Relaxed crystal structures

Cu2RuWO6 (I4/mmm), relaxed in r2SCAN:
{"group": "I4/mmm", "cell": {"a": 5.707, "c": 7.527}, "sites": [["Cu", "4c", 0, 0.5, 0], ["Ru", "2a", 0, 0, 0], ["W", "2b", 0, 0, 0.5], ["O", "4e", 0, 0, 0.2543], ["O", "8h", 0.255, 0.255, 0]]}

Cu2RuWO6 (C2/m), relaxed in r2SCAN:
{"group": "C2/m", "cell": {"a": 9.276, "b": 8.619, "c": 6.568, "beta": 91.69}, "sites": [["Ru", "4g", 0, 0.1803, 0], ["W", "4i", 0.2716, 0, 0.2059], ["Cu", "4h", 0, 0.1474, 0.5], ["Cu", "4i", 0.2285, 0, 0.6973], ["O", "4i", 0.3263, 0, 0.4678], ["O", "4i", 0.1363, 0, 0.938], ["O", "8j", 0.1017, 0.1573, 0.2621], ["O", "8j", 0.1275, 0.3415, 0.8937]]}

Cu2RuWO6 (R-3), relaxed in r2SCAN:
{"group": "R-3", "cell": {"a": 5.119, "c": 13.802}, "sites": [["Cu", "6c", 0, 0, 0.2539], ["Ru", "3a", 0, 0, 0], ["W", "3b", 0, 0, 0.5], ["O", "18f", 0.0063, 0.383, 0.2484]]}

CuRuO2 (P21/m), relaxed in r2SCAN:
{"group": "P2_1/m", "cell": {"a": 4.856, "b": 3.146, "c": 6.12, "beta": 104.24}, "sites": [["Cu", "2e", 0.2488, 0.25, 0.4901], ["Ru", "2e", 0.7364, 0.25, 0.0031], ["O", "2e", 0.1548, 0.25, 0.1796], ["O", "2e", 0.336, 0.25, 0.7993]]}

Cu2RuWO6 (P2/c), relaxed in r2SCAN:
{"group": "P2/c", "cell": {"a": 6.208, "b": 8.778, "c": 5.124, "beta": 109.28}, "sites": [["Ru", "2e", 0, 0.0764, 0.25], ["W", "2e", 0, 0.285, 0.75], ["Cu", "2f", 0.5, 0.2451, 0.25], ["Cu", "2f", 0.5, 0.434, 0.75], ["O", "4g", 0.1734, 0.0943, 0.6592], ["O", "4g", 0.1845, 0.2353, 0.1295], ["O", "4g", 0.2033, 0.4109, 0.6947]]}

Cu2RuWO6 (P1), relaxed in r2SCAN:
{"group": "P1", "cell": {"a": 4.584, "b": 5.491, "c": 34.715, "alpha": 90.22, "beta": 90, "gamma": 90.44}, "sites": [["W", "1a", 0, 0.18, 0.033], ["Cu", "1a", 0.5212, 0.684, 0.0244], ["O", "1a", 0.2966, 0.3892, 0.0396], ["O", "1a", 0.2385, 0.917, 0.0559], ["O", "1a", 0.8129, 0.3812, 0.9981], ["O", "1a", 0.8323, 0.9074, 0.0025], ["W", "1a", 0.0376, 0.8387, 0.1038], ["Cu", "1a", 0.5281, 0.3725, 0.1029], ["O", "1a", 0.2886, 0.6286, 0.1219], ["O", "1a", 0.26, 0.1317, 0.1278], ["O", "1a", 0.7691, 0.6482, 0.0808], ["O", "1a", 0.7902, 0.156, 0.0769], ["W", "1a", 0.0632, 0.2048, 0.1764], ["Cu", "1a", 0.5699, 0.6841, 0.1772], ["O", "1a", 0.3277, 0.411, 0.1948], ["O", "1a", 0.2993, 0.9137, 0.2014], ["O", "1a", 0.803, 0.4108, 0.1572], ["O", "1a", 0.8273, 0.9107, 0.1497], ["W", "1a", 0.1066, 0.8407, 0.2495], ["Cu", "1a", 0.6051, 0.3595, 0.2499], ["O", "1a", 0.3659, 0.6337, 0.2678], ["O", "1a", 0.3383, 0.1319, 0.2749], ["O", "1a", 0.8402, 0.6327, 0.231], ["O", "1a", 0.8651, 0.1303, 0.2234], ["W", "1a", 0.14, 0.2063, 0.323], ["Cu", "1a", 0.6433, 0.6872, 0.3229], ["O", "1a", 0.4055, 0.4147, 0.3411], ["O", "1a", 0.3794, 0.9167, 0.3484], ["O", "1a", 0.8795, 0.4129, 0.3043], ["O", "1a", 0.9058, 0.9147, 0.297], ["W", "1a", 0.1854, 0.8411, 0.3961], ["Cu", "1a", 0.6818, 0.3621, 0.396], ["O", "1a", 0.4463, 0.6352, 0.4148], ["O", "1a", 0.4191, 0.1349, 0.4217], ["O", "1a", 0.9203, 0.6336, 0.3776], ["O", "1a", 0.9453, 0.1324, 0.3704], ["W", "1a", 0.218, 0.209, 0.4693], ["Cu", "1a", 0.7231, 0.6835, 0.4703], ["O", "1a", 0.4893, 0.4049, 0.4908], ["O", "1a", 0.4553, 0.9064, 0.4948], ["O", "1a", 0.9652, 0.4223, 0.4511], ["O", "1a", 0.9851, 0.9175, 0.4434], ["W", "1a", 0.2481, 0.8618, 0.5413], ["Cu", "1a", 0.7372, 0.3651, 0.5454], ["O", "1a", 0.507, 0.6818, 0.568], ["O", "1a", 0.4317, 0.1643, 0.5654], ["O", "1a", 0.99, 0.6324, 0.5273], ["O", "1a", 1.0084, 0.1245, 0.5143], ["Ru", "1a", 0.2319, 0.2063, 0.6153], ["Ru", "1a", 0.7343, 0.6999, 0.6171], ["O", "1a", 0.9357, 0.4169, 0.5973], ["O", "1a", 1.0234, 0.922, 0.5909], ["O", "1a", 0.5347, 0.9981, 0.6383], ["O", "1a", 0.4362, 0.4945, 0.639], ["Ru", "1a", 0.2344, 0.5295, 0.6893], ["Ru", "1a", 0.7333, 1.0316, 0.6893], ["O", "1a", 0.9323, 0.7357, 0.667], ["O", "1a", 0.0399, 0.2325, 0.6676], ["O", "1a", 0.5382, 0.325, 0.7113], ["O", "1a", 0.4285, 0.8257, 0.7112], ["Ru", "1a", 0.2333, 0.8597, 0.7626], ["Ru", "1a", 0.7338, 0.3596, 0.7623], ["O", "1a", 0.9282, 1.0614, 0.7403], ["O", "1a", 0.0389, 0.561, 0.74], ["O", "1a", 0.5369, 0.6537, 0.7842], ["O", "1a", 0.4312, 0.1513, 0.7844], ["Ru", "1a", 0.227, 0.1969, 0.8349], ["Ru", "1a", 0.7416, 0.6904, 0.8348], ["O", "1a", 0.9342, 0.3991, 0.8128], ["O", "1a", 0.0367, 0.8979, 0.8137], ["O", "1a", 0.5298, 0.9832, 0.86], ["O", "1a", 0.4501, 0.4735, 0.8578], ["Cu", "1a", 0.1928, 0.5454, 0.9006], ["Cu", "1a", 0.2366, 1.0083, 0.9038], ["Cu", "1a", 0.7413, 0.7957, 0.9084], ["Cu", "1a", 0.7588, 0.2679, 0.8909], ["Cu", "1a", 0.5434, 0.4831, 0.9538], ["Cu", "1a", 0.5333, 1.0113, 0.9632], ["Cu", "1a", 0.0506, 0.2688, 0.9513], ["Cu", "1a", 0.0897, 0.7606, 0.9623]]}

Cu2RuWO6 (P1), relaxed in r2SCAN:
{"group": "P1", "cell": {"a": 4.663, "b": 5.494, "c": 34.108, "alpha": 87.72, "beta": 84.93, "gamma": 90.34}, "sites": [["Cu", "1a", 0.98, 0.85, 0.109], ["Cu", "1a", 0.6031, 0.2489, 0.0997], ["O", "1a", 0.2944, 0.7017, 0.0849], ["O", "1a", 0.1966, 0.2415, 0.1209], ["W", "1a", 0.977, 0.2994, 0.1673], ["Cu", "1a", 0.471, 0.7765, 0.168], ["O", "1a", 0.2209, 0.5078, 0.186], ["O", "1a", 0.1833, 1.0011, 0.1929], ["O", "1a", 0.7332, 0.517, 0.1459], ["O", "1a", 0.7237, 1.0168, 0.1428], ["W", "1a", 0.9625, 0.9151, 0.2421], ["Cu", "1a", 0.4653, 0.4345, 0.2423], ["O", "1a", 0.214, 0.7054, 0.2601], ["O", "1a", 0.1842, 0.2006, 0.268], ["O", "1a", 0.7126, 0.7118, 0.2239], ["O", "1a", 0.7476, 0.2145, 0.2168], ["W", "1a", -0.0386, 0.2651, 0.3168], ["Cu", "1a", 0.4614, 0.7441, 0.3166], ["O", "1a", 0.2138, 0.4672, 0.3349], ["O", "1a", 0.1831, 0.9662, 0.3426], ["O", "1a", 0.7121, 0.4756, 0.2988], ["O", "1a", 0.742, 0.9783, 0.2913], ["W", "1a", -0.0365, 0.875, 0.3913], ["Cu", "1a", 0.4606, 0.3973, 0.3911], ["O", "1a", 0.2133, 0.6656, 0.4099], ["O", "1a", 0.1814, 0.1637, 0.4171], ["O", "1a", 0.7118, 0.6732, 0.3733], ["O", "1a", 0.7418, 0.1748, 0.3658], ["W", "1a", -0.0431, 0.2276, 0.4658], ["Cu", "1a", 0.4602, 0.7008, 0.4666], ["O", "1a", 0.2133, 0.417, 0.4871], ["O", "1a", 0.1771, 0.9167, 0.4915], ["O", "1a", 0.7151, 0.4444, 0.448], ["O", "1a", 0.7397, 0.9413, 0.44], ["W", "1a", -0.057, 0.8569, 0.5391], ["Cu", "1a", 0.4298, 0.3597, 0.5433], ["O", "1a", 0.1887, 0.6738, 0.5658], ["O", "1a", 0.1111, 0.1564, 0.5633], ["O", "1a", 0.698, 0.6313, 0.5253], ["O", "1a", 0.7236, 0.1277, 0.512], ["Ru", "1a", -0.1188, 0.1859, 0.614], ["Ru", "1a", 0.3822, 0.6776, 0.616], ["O", "1a", 0.5951, 0.3988, 0.5963], ["O", "1a", 0.6912, 0.9056, 0.5896], ["O", "1a", 0.1717, -0.0267, 0.6371], ["O", "1a", 0.0688, 0.4686, 0.6379], ["Ru", "1a", -0.1645, 0.4893, 0.6892], ["Ru", "1a", 0.3343, -0.008, 0.6892], ["O", "1a", 0.5473, 0.7008, 0.6668], ["O", "1a", 0.6567, 0.1972, 0.6677], ["O", "1a", 0.1253, 0.2808, 0.7114], ["O", "1a", 0.015, 0.7815, 0.711], ["Ru", "1a", -0.2143, 0.8017, 0.7632], ["Ru", "1a", 0.2868, 0.302, 0.7633], ["O", "1a", 0.4929, 0.0072, 0.7413], ["O", "1a", 0.608, 0.5072, 0.7411], ["O", "1a", 0.0798, 0.5931, 0.7856], ["O", "1a", -0.0372, 0.0934, 0.7857], ["Ru", "1a", 0.7285, 0.1069, 0.8368], ["Ru", "1a", 0.2479, 0.6067, 0.837], ["O", "1a", 0.4485, 0.3213, 0.815], ["O", "1a", 0.5569, 0.8209, 0.8149], ["O", "1a", 0.0092, 0.8891, 0.8604], ["O", "1a", -0.063, 0.3857, 0.8606], ["W", "1a", 0.6987, 0.3221, 0.9101], ["W", "1a", 0.185, 0.8204, 0.9093], ["O", "1a", 0.4288, 0.5609, 0.8894], ["O", "1a", 0.4816, 0.0602, 0.8898], ["O", "1a", -0.0412, 0.0981, 0.9308], ["O", "1a", -0.1014, 0.5983, 0.9279], ["O", "1a", 0.4855, 0.32, 0.958], ["O", "1a", 0.3245, 0.808, 0.9588], ["Cu", "1a", 0.1315, 0.1996, 0.9885], ["Cu", "1a", 0.0805, 0.6753, 1.0073], ["Cu", "1a", 0.6036, 0.354, 1.0114], ["Cu", "1a", 0.6275, 0.8489, 0.9921], ["Cu", "1a", 0.1392, 0.3976, 0.0638], ["Cu", "1a", 0.3484, 0.9937, 0.0505], ["Cu", "1a", 0.8567, 0.0446, 0.0451], ["Cu", "1a", 0.6752, 0.635, 0.0597]]}

Cu2RuWO6 (Pc), relaxed in r2SCAN:
{"group": "Pc", "cell": {"a": 5.152, "b": 5.061, "c": 10.012, "beta": 120.93}, "sites": [["Cu", "2a", 0, 0.2262, 0], ["Cu", "2a", 0.1478, 0.264, 0.7327], ["Ru", "2a", 0.4145, 0.2276, 0.4624], ["W", "2a", 0.7141, 0.2769, 0.2637], ["O", "2a", 0.0394, 0.071, 0.2729], ["O", "2a", 0.0773, 0.4255, 0.4556], ["O", "2a", 0.4267, 0.0624, 0.1016], ["O", "2a", 0.4408, 0.4648, 0.3072], ["O", "2a", 0.7001, 0.0374, 0.4212], ["O", "2a", 0.7199, 0.4471, 0.6417]]}

Cu2RuWO6 (P-1), relaxed in r2SCAN:
{"group": "P-1", "cell": {"a": 4.651, "b": 5.612, "c": 33.351, "alpha": 88.02, "beta": 89.61, "gamma": 90.51}, "sites": [["W", "2i", 0.0131, 0.1774, 0.0373], ["Cu", "2i", 0.5206, 0.647, 0.039], ["O", "2i", 0.2833, 0.3601, 0.0603], ["O", "2i", 0.2479, 0.8634, 0.0632], ["O", "2i", 0.7638, 0.3914, 0.0186], ["O", "2i", 0.7847, 0.889, 0.0112], ["W", "2i", 0.0361, 0.8061, 0.1109], ["Cu", "2i", 0.5238, 0.3087, 0.1152], ["O", "2i", 0.2902, 0.6237, 0.1384], ["O", "2i", 0.2209, 0.1012, 0.1361], ["O", "2i", 0.779, 0.5871, 0.0962], ["O", "2i", 0.8063, 0.0767, 0.0837], ["Ru", "2i", 0.0146, 0.1338, 0.1869], ["Ru", "2i", 0.5208, 0.6257, 0.1887], ["O", "2i", 0.7223, 0.347, 0.1676], ["O", "2i", 0.8091, 0.8555, 0.1623], ["O", "2i", 0.3173, 0.9132, 0.2111], ["O", "2i", 0.2209, 0.4118, 0.2115], ["Ru", "2i", 0.0041, 0.4262, 0.2628], ["Ru", "2i", 0.5269, 0.9263, 0.2627], ["O", "2i", 0.7236, 0.6482, 0.2398], ["O", "2i", 0.8124, 0.1473, 0.2403], ["O", "2i", 0.2855, 0.1942, 0.286], ["O", "2i", 0.2428, 0.6931, 0.2863], ["W", "2i", 0.0237, 0.6297, 0.3347], ["W", "2i", 0.5019, 0.1279, 0.3338], ["O", "2i", 0.7546, 0.8796, 0.3147], ["O", "2i", 0.7696, 0.3831, 0.3152], ["O", "2i", 0.272, 0.3942, 0.3551], ["O", "2i", 0.2501, 0.8954, 0.3539], ["O", "2i", 0.841, 0.6392, 0.3861], ["O", "2i", 0.6972, 0.1308, 0.3835], ["Cu", "2i", 0.0295, 0.7717, 0.4314], ["Cu", "2i", 0.5333, 0.5287, 0.4188], ["Cu", "2i", 0.9789, 0.2363, 0.4182], ["Cu", "2i", 0.5318, -0.0056, 0.43], ["O", "2i", 0.2207, 0.4081, 0.4516], ["O", "2i", 0.2976, 0.8764, 0.4714], ["Cu", "2i", 0.4805, 0.2852, 0.4898], ["Cu", "1b", 0, 0, 0.5], ["Cu", "1g", 0, 0.5, 0.5]]}

Cu2RuWO6 (P-1), relaxed in r2SCAN:
{"group": "P-1", "cell": {"a": 4.724, "b": 5.636, "c": 18.192, "alpha": 89.43, "beta": 90.46, "gamma": 90.63}, "sites": [["Ru", "2i", 0.9896, 0.1515, 0.0675], ["Ru", "2i", 0.5114, 0.6512, 0.0675], ["O", "2i", 0.7033, 0.367, 0.0261], ["O", "2i", 0.7978, 0.867, 0.0266], ["O", "2i", 0.2794, 0.9268, 0.1096], ["O", "2i", 0.2215, 0.4269, 0.1096], ["W", "2i", 1.0192, 0.3576, 0.1989], ["W", "2i", 0.4893, 0.8581, 0.1974], ["O", "2i", 0.7419, 0.6185, 0.1631], ["O", "2i", 0.7603, 0.1197, 0.1628], ["O", "2i", 0.2656, 0.1381, 0.234], ["O", "2i", 0.2414, 0.6381, 0.2345], ["O", "2i", 0.8218, 0.3858, 0.2886], ["O", "2i", 0.6902, 0.8863, 0.288], ["Cu", "2i", 0.7444, 0.1318, 0.3567], ["Cu", "2i", 0.7592, 0.6343, 0.3566], ["O", "2i", 0.7525, 0.379, 0.4294], ["O", "2i", 0.7409, 0.8789, 0.4308], ["Cu", "2i", 0.5058, 0.2532, 0.4999], ["Cu", "1b", 0, 0, 0.5], ["Cu", "1g", 0, 0.5, 0.5]]}

Cu2RuWO6 (P-1), relaxed in r2SCAN:
{"group": "P-1", "cell": {"a": 5.058, "b": 6.762, "c": 6.783, "alpha": 82.86, "beta": 86.14, "gamma": 82.55}, "sites": [["Cu", "2i", 0.19, 0.3143, 0.0843], ["Cu", "2i", 0.2867, 0.9012, 0.6732], ["Ru", "2i", 0.2205, 0.4236, 0.5703], ["W", "2i", 0.267, 0.7961, 0.2125], ["O", "2i", 0.0628, 0.1587, 0.635], ["O", "2i", 0.13, 0.4898, 0.2872], ["O", "2i", 0.1505, 0.7938, 0.9695], ["O", "2i", 0.3697, 0.0392, 0.2141], ["O", "2i", 0.3924, 0.3562, 0.8313], ["O", "2i", 0.3962, 0.6856, 0.5097]]}
